Relaxed structures from a DFT study of these cases:
- the reaction La(OiPr)* + F* + iPrOH(g) → La(OiPr)2* + HF(g) at a top La atom (originally bonded to 9 F) on LaF3(0001)
- the reaction La(OiPr)2* + F* → La vacancy + LaF(OiPr)2(g) at a top La atom (originally bonded to 9 F) on LaF3(0001)
- the reaction La* + 3 F* → La vacancy + LaF3(g) at a top La atom (originally bonded to 9 F) on LaF3(0001)
- the reaction La* + 3 F* + 2 iPrOH(g) → La vacancy + LaF(OiPr)2(g) + 2 HF(g) at a top La atom (originally bonded to 9 F) on LaF3(0001)
- the etch reaction LaF3(s) + 2 iPrOH(g) → LaF(OiPr)2(g) + 2 HF(g) of bulk LaF3 (P-3c1)
- a top La atom (originally bonded to 9 F) carrying 1 OiPr (the surface has 1 F fewer) on LaF3(0001)
- a top La atom (originally bonded to 9 F) carrying 2 OiPr (the surface has 2 F fewer) on LaF3(0001)

They can include metastable forms and reference structures, such as a clean host or a free molecule. Learned potentials proposed many of the starting structures, and made any amorphous part.

A slab (C6F79H14La27O2), relaxed in r2SCAN+rVV10 with the first 24 atoms held:
128
Lattice="12.3864 0 0 6.1932 10.727 0 0 0 30" pbc="T T F"
F 9.851 0.834 6.003
F 6.738 0.966 6.004
F 1.99 1.778 6.003
F 3.66 4.408 6.004
F 12.938 4.535 6
F 8.18 5.353 6.004
F 9.845 7.982 6
F 6.738 8.114 6.003
F 14.376 8.937 6
F 10.323 3.577 6.57
F 16.513 7.152 6.57
F 10.322 10.725 6.57
F 0 0 7.025
F 6.193 3.575 7.03
F 12.386 7.151 7.018
La 8.314 2.275 7.205
La 4.007 2.389 7.205
La 12.455 2.486 7.204
La 14.505 5.848 7.205
La 10.198 5.968 7.205
La 6.259 6.062 7.205
La 8.312 9.424 7.204
La 16.392 9.543 7.204
La 12.455 9.638 7.205
F 8.264 0.001 8.005
F 2.061 3.569 8.004
F 8.254 7.157 8.007
F 2.278 0.895 8.418
F 5.84 1.173 8.412
F 10.474 1.525 8.417
F 8.453 4.47 8.405
F 12.029 4.733 8.418
F 4.286 5.081 8.406
F 14.656 8.049 8.419
F 5.828 8.309 8.414
F 10.473 8.67 8.416
F 8.141 2.126 9.612
F 12.667 2.363 9.617
F 3.961 2.612 9.616
F 14.343 5.672 9.599
F 6.471 5.983 9.605
F 10.135 6.191 9.596
F 8.098 9.311 9.612
F 12.686 9.585 9.598
F 16.393 9.787 9.615
F 10.32 3.591 10.405
F 16.497 7.141 10.398
F 10.339 10.721 10.409
F 12.388 7.149 10.689
La 6.204 1.152 10.835
La 10.286 1.232 10.842
F 6.191 3.576 10.763
La 12.4 4.729 10.842
La 4.084 4.778 10.828
La 8.288 4.796 10.823
La 6.175 8.294 10.836
La 10.285 8.351 10.836
La 14.474 8.37 10.842
F 12.384 0 10.949
La 2.116 1.199 10.852
F 8.245 7.175 11.248
F 8.281 -0.001 11.284
F 2.053 3.552 11.289
F 4.281 2.14 12.094
F 12.074 2.445 12.077
F 8.385 2.632 12.084
F 10.515 5.771 12.053
F 5.897 5.959 12.072
F 14.52 6.204 12.056
F 16.616 9.226 12.073
F 12.139 9.464 12.053
F 8.467 9.77 12.074
F 6.642 1.004 13.218
F 3.755 4.469 13.207
F 8.187 5.308 13.169
F 10.206 0.899 13.301
F 1.868 1.421 13.317
F 12.68 4.748 13.301
F 10.147 8.081 13.277
F 6.511 8.384 13.294
F 14.317 8.596 13.295
F 4.203 0.059 13.712
F 10.212 3.6 13.709
F 4.159 7.045 13.72
F 6.226 3.578 14.103
La 8.284 2.305 14.503
La 4.085 2.392 14.512
La 12.204 2.475 14.467
La 10.241 5.879 14.453
La 14.561 5.921 14.461
La 6.228 6.014 14.478
La 16.527 9.341 14.459
La 8.421 9.636 14.466
La 12.353 9.629 14.458
F 12.389 7.14 14.702
F 0.004 0.005 14.832
F 14.316 3.522 15.101
F 8.282 7.239 15.119
F 14.556 10.616 15.097
F 8.377 4.51 15.568
O 5.959 1.195 15.694
F 10.305 1.856 15.749
F 11.709 4.52 15.716
O 4.296 4.912 15.672
F 14.999 7.899 15.714
F 5.627 8.025 15.731
F 10.404 8.962 15.679
F 2.711 0.845 15.768
C 6.014 1.171 17.117
C 4.291 4.755 17.085
H 7.067 3.072 17.181
H 8.119 1.639 17.35
H 4.382 3.675 17.324
H 14.514 4.701 17.272
H 6.43 5.125 17.297
H 13.335 10.057 17.289
H 11.552 9.84 17.354
H 5.06 1.552 17.522
H 15.251 6.32 17.493
C 7.142 2.069 17.608
H 5.392 6.55 17.553
C 12.387 10.479 17.647
C 15.366 5.249 17.685
C 5.478 5.473 17.715
H 7.128 2.177 18.694
H 12.435 10.476 18.737
H 2.96 5.1 18.767
H 5.528 5.288 18.79

A slab (C6F79H14La27O2), relaxed in r2SCAN+rVV10 with the first 24 atoms held:
128
Lattice="12.3864 0 0 6.1932 10.727 0 0 0 30" pbc="T T F"
F 9.851 0.834 6.003
F 6.738 0.966 6.004
F 1.99 1.778 6.003
F 3.66 4.408 6.004
F 12.938 4.535 6
F 8.18 5.353 6.004
F 9.845 7.982 6
F 6.738 8.114 6.003
F 14.376 8.937 6
F 10.323 3.577 6.57
F 16.513 7.152 6.57
F 10.322 10.725 6.57
F 0 0 7.025
F 6.193 3.575 7.03
F 12.386 7.151 7.018
La 8.314 2.275 7.205
La 4.007 2.389 7.205
La 12.455 2.486 7.204
La 14.505 5.848 7.205
La 10.198 5.968 7.205
La 6.259 6.062 7.205
La 8.312 9.424 7.204
La 16.392 9.543 7.204
La 12.455 9.638 7.205
F 8.264 -0.001 8.004
F 2.061 3.57 8.003
F 8.255 7.157 8.002
F 2.27 0.892 8.418
F 5.839 1.175 8.41
F 10.479 1.521 8.414
F 8.452 4.471 8.408
F 12.026 4.736 8.422
F 4.289 5.08 8.407
F 14.655 8.047 8.42
F 5.83 8.313 8.412
F 10.474 8.671 8.422
F 8.154 2.119 9.607
F 12.664 2.375 9.621
F 3.947 2.606 9.613
F 14.341 5.674 9.599
F 6.478 6.004 9.606
F 10.129 6.195 9.601
F 8.109 9.299 9.617
F 12.682 9.582 9.599
F 16.391 9.779 9.616
F 4.145 0 10.421
F 10.321 3.593 10.419
F 16.499 7.137 10.41
F 6.195 3.579 10.705
F 12.383 7.152 10.692
La 2.114 1.206 10.847
La 6.209 1.158 10.83
La 10.289 1.229 10.838
La 12.396 4.731 10.846
La 4.085 4.77 10.824
La 8.285 4.805 10.825
La 6.176 8.295 10.838
La 10.282 8.354 10.845
La 14.475 8.371 10.837
F 6.193 10.724 10.918
F 14.434 3.561 11.286
F 8.249 7.175 11.276
F 14.474 10.721 11.258
F 4.319 2.176 12.092
F 12.079 2.413 12.095
F 8.369 2.657 12.075
F 10.507 5.78 12.059
F 5.906 5.92 12.071
F 14.507 6.216 12.054
F 16.626 9.228 12.084
F 12.126 9.465 12.057
F 8.457 9.785 12.083
F 6.688 0.988 13.195
F 3.748 4.486 13.198
F 8.189 5.268 13.2
F 10.09 0.873 13.27
F 1.918 1.516 13.286
F 12.664 4.763 13.309
F 10.171 8.101 13.327
F 6.549 8.311 13.278
F 14.303 8.606 13.312
F 4.169 0.095 13.716
F 10.254 3.56 13.701
F 4.161 7.073 13.712
F 6.236 3.564 14.197
La 8.324 2.302 14.479
La 4.044 2.424 14.516
La 12.273 2.464 14.49
La 10.261 5.838 14.459
La 6.223 6.036 14.47
La 14.556 5.965 14.454
La 16.476 9.368 14.473
La 8.406 9.613 14.476
La 12.31 9.652 14.455
F 12.374 7.157 14.736
F 18.542 10.702 14.663
F 14.319 3.618 15.124
F 8.311 7.206 15.155
F 14.467 10.636 15.16
F 5.834 1.201 15.599
F 8.49 4.433 15.598
O 4.29 4.958 15.641
F 10.353 1.756 15.707
F 11.713 4.489 15.738
F 15.008 7.904 15.736
F 5.639 8.064 15.719
O 2.471 0.901 15.779
F 10.427 9.092 15.755
C 4.349 4.704 17.033
C 2.183 0.532 17.108
H 12.459 1.07 17.069
H 6.526 4.752 17.139
H 8.097 10.176 17.14
H 4.329 3.604 17.201
H 14.599 4.874 17.355
H 13.568 2.388 17.549
H 5.715 6.309 17.498
H 4.252 0.167 17.585
C 0.981 1.314 17.628
C 5.658 5.221 17.619
H 15.518 6.383 17.612
C 3.143 5.298 17.747
C 3.398 0.694 18.008
H 3.651 1.755 18.099
H 0.776 1.088 18.676
H 5.734 5.001 18.685
H 3.168 5.083 18.817
H 3.201 0.308 19.01

A slab (C6F79H14La27O2), relaxed in r2SCAN+rVV10 with the first 24 atoms held:
128
Lattice="12.3864 0 0 6.1932 10.727 0 0 0 30" pbc="T T F"
F 9.851 0.834 6.003
F 6.738 0.966 6.004
F 1.99 1.778 6.003
F 3.66 4.408 6.004
F 12.938 4.535 6
F 8.18 5.353 6.004
F 9.845 7.982 6
F 6.738 8.114 6.003
F 14.376 8.937 6
F 10.323 3.577 6.57
F 16.513 7.152 6.57
F 10.322 10.725 6.57
F 0 0 7.025
F 6.193 3.575 7.03
F 12.386 7.151 7.018
La 8.314 2.275 7.205
La 4.007 2.389 7.205
La 12.455 2.486 7.204
La 14.505 5.848 7.205
La 10.198 5.968 7.205
La 6.259 6.062 7.205
La 8.312 9.424 7.204
La 16.392 9.543 7.204
La 12.455 9.638 7.205
F 8.258 0.001 8.008
F 2.064 3.574 8.009
F 8.256 7.152 8.009
F 2.271 0.897 8.416
F 5.838 1.16 8.413
F 10.472 1.524 8.413
F 8.468 4.472 8.417
F 12.026 4.732 8.416
F 4.279 5.094 8.412
F 14.658 8.051 8.408
F 5.834 8.311 8.413
F 10.472 8.667 8.416
F 8.125 2.128 9.613
F 12.669 2.377 9.611
F 3.979 2.628 9.607
F 14.307 5.709 9.601
F 6.484 5.968 9.605
F 10.172 6.206 9.609
F 8.11 9.29 9.612
F 12.678 9.541 9.604
F 16.372 9.788 9.605
F 10.32 3.578 10.4
F 4.129 7.146 10.376
F 10.324 10.726 10.373
La 6.191 1.147 10.835
La 2.107 1.208 10.844
La 10.284 1.221 10.843
F 6.191 3.576 10.846
La 12.386 4.722 10.845
La 4.088 4.787 10.836
La 8.295 4.792 10.843
La 6.19 8.291 10.834
La 10.283 8.368 10.845
La 14.492 8.361 10.827
F 12.386 7.154 10.863
F 6.193 10.722 10.902
F 2.06 3.57 11.29
F 8.26 7.159 11.289
F 14.452 10.722 11.302
F 14.609 6.181 12.046
F 4.244 2.114 12.065
F 12.11 2.422 12.073
F 8.396 2.623 12.082
F 10.45 5.708 12.067
F 5.915 5.981 12.063
F 16.623 9.254 12.054
F 12.092 9.572 12.056
F 8.459 9.773 12.076
F 3.915 4.477 13.243
F 10.162 0.898 13.251
F 6.518 1.157 13.261
F 1.905 1.468 13.292
F 12.696 4.783 13.286
F 8.127 5.14 13.253
F 10.184 8.064 13.299
F 6.543 8.344 13.269
F 14.273 8.57 13.259
F 4.13 0.031 13.722
F 10.296 3.556 13.689
F 4.154 7.141 13.659
La 14.582 5.996 14.448
La 16.491 9.409 14.446
La 4.079 2.303 14.479
La 8.336 2.356 14.485
La 12.308 2.469 14.481
F 6.194 3.622 14.549
La 10.276 5.823 14.467
La 6.155 6.072 14.469
La 8.389 9.576 14.489
La 12.324 9.627 14.453
F 18.555 10.713 14.679
F 12.387 7.137 14.752
F 14.501 10.667 15.007
F 14.44 3.634 15.065
F 8.291 7.178 15.117
O 5.829 1.051 15.74
F 10.354 1.752 15.691
F 8.665 4.405 15.672
F 11.79 4.484 15.714
F 4.224 5.335 15.663
F 14.97 7.982 15.692
F 5.66 8.104 15.698
F 10.443 9.004 15.734
O 2.465 0.892 15.823
H 12.405 1.347 17.071
H 7.125 9.731 17.104
C 2.125 0.827 17.201
C 5.723 1.016 17.155
H 13.513 2.758 17.192
H 4.525 2.85 17.301
H 4.882 0.361 17.433
H 6.272 3.092 17.421
H 8.87 9.462 17.426
H 13.387 10.154 17.426
H 7.86 1.055 17.55
C 13.327 1.733 17.522
C 8.016 10.116 17.62
C 5.454 2.418 17.693
C 6.986 0.439 17.784
H 2.978 1.174 17.802
H 13.142 1.77 18.598
H 7.795 10.058 18.687
H 5.357 2.416 18.78
H 6.888 0.39 18.871

A slab (C6F79H14La27O2), relaxed in r2SCAN+rVV10 with the first 24 atoms held:
128
Lattice="12.3864 0 0 6.1932 10.727 0 0 0 30" pbc="T T F"
F 9.851 0.834 6.003
F 6.738 0.966 6.004
F 1.99 1.778 6.003
F 3.66 4.408 6.004
F 12.938 4.535 6
F 8.18 5.353 6.004
F 9.845 7.982 6
F 6.738 8.114 6.003
F 14.376 8.937 6
F 10.323 3.577 6.57
F 16.513 7.152 6.57
F 10.322 10.725 6.57
F 0 0 7.025
F 6.193 3.575 7.03
F 12.386 7.151 7.018
La 8.314 2.275 7.205
La 4.007 2.389 7.205
La 12.455 2.486 7.204
La 14.505 5.848 7.205
La 10.198 5.968 7.205
La 6.259 6.062 7.205
La 8.312 9.424 7.204
La 16.392 9.543 7.204
La 12.455 9.638 7.205
F 8.265 0.001 8.001
F 2.061 3.569 7.999
F 8.254 7.157 8.002
F 2.275 0.892 8.423
F 5.841 1.18 8.409
F 10.477 1.526 8.421
F 8.446 4.469 8.4
F 12.029 4.738 8.424
F 4.294 5.077 8.409
F 14.653 8.047 8.422
F 5.826 8.312 8.415
F 10.478 8.667 8.413
F 8.155 2.125 9.611
F 12.665 2.374 9.616
F 3.95 2.603 9.611
F 14.367 5.657 9.597
F 6.469 6 9.606
F 10.109 6.178 9.597
F 8.112 9.303 9.612
F 12.685 9.612 9.6
F 16.383 9.779 9.618
F 10.324 3.598 10.438
F 16.492 7.136 10.432
F 10.344 10.718 10.435
F 12.389 7.151 10.568
F 6.189 3.576 10.694
La 6.212 1.159 10.83
La 12.414 4.735 10.842
La 4.084 4.768 10.828
La 8.279 4.796 10.81
La 6.175 8.295 10.837
La 10.291 8.342 10.826
La 14.465 8.376 10.844
La 2.112 1.204 10.852
La 10.292 1.231 10.853
F 6.192 10.726 10.903
F 8.244 7.179 11.24
F 8.285 0.003 11.277
F 2.05 3.548 11.261
F 4.302 2.154 12.084
F 12.092 2.413 12.086
F 8.359 2.644 12.081
F 10.586 5.821 12.058
F 5.897 5.92 12.076
F 14.442 6.223 12.056
F 16.641 9.241 12.084
F 12.165 9.396 12.06
F 8.432 9.801 12.079
F 8.214 5.357 13.139
F 6.679 0.965 13.204
F 3.624 4.425 13.194
F 10.181 0.901 13.316
F 12.73 4.673 13.335
F 10.092 8.098 13.258
F 6.522 8.358 13.304
F 14.357 8.628 13.307
F 1.907 1.492 13.362
F 4.228 0.053 13.691
F 10.202 3.623 13.698
F 4.162 7.019 13.716
F 6.207 3.58 14.003
La 10.223 5.916 14.444
La 8.271 2.31 14.497
La 4.067 2.395 14.507
La 12.203 2.504 14.49
La 14.554 5.917 14.467
La 6.266 6.008 14.482
La 16.536 9.321 14.473
La 8.444 9.623 14.461
La 12.384 9.639 14.461
F 12.398 7.137 14.616
F 0.023 0.007 14.828
F 14.569 10.615 15.138
F 8.293 7.262 15.152
O 14.331 3.566 15.423
F 8.292 4.543 15.526
F 4.448 4.91 15.575
O 5.98 1.263 15.657
F 11.596 4.578 15.741
F 15.002 7.869 15.724
F 5.616 7.978 15.743
F 10.461 8.917 15.662
F 2.816 0.751 15.794
F 10.29 1.903 15.76
C 2.042 3.513 16.854
H 1.05 1.589 17
C 5.924 1.321 17.079
H 3.033 3.103 17.123
H 6.855 3.284 17.148
H 13.374 5.367 17.187
H 15.17 5.542 17.183
H 12.37 3.008 17.33
H 4.924 1.684 17.387
H 7.98 1.924 17.409
C 13.373 2.585 17.446
H 11.513 9.985 17.36
H 13.286 10.264 17.407
C 14.327 4.906 17.466
C 6.966 2.297 17.605
C 12.304 10.664 17.687
H 13.541 2.457 18.517
H 14.344 4.846 18.556
H 6.886 2.423 18.687
H 12.271 10.705 18.778

A molecule (C6FH14LaO2), relaxed in r2SCAN+rVV10:
24
C6FH14LaO2
La -2.428 -0.027 -0.437
F -3.679 1.645 -0.031
O -1.468 -0.766 1.327
C -0.628 -1.026 2.423
C -0.821 0.039 3.493
C 0.821 -1.101 1.962
H -0.91 -2.001 2.848
H -1.866 0.085 3.801
H -0.537 1.018 3.097
H -0.207 -0.168 4.372
H 1.129 -0.137 1.549
H 0.936 -1.859 1.185
H 1.488 -1.351 2.79
O -0.959 0.401 -1.934
C 0.191 0.755 -2.659
C 0.714 -0.454 -3.422
C 1.245 1.319 -1.718
H -0.08 1.536 -3.387
H 0.998 -1.24 -2.719
H -0.055 -0.846 -4.089
H 1.59 -0.195 -4.021
H 1.54 0.556 -0.993
H 2.135 1.64 -2.264
H 0.849 2.177 -1.173
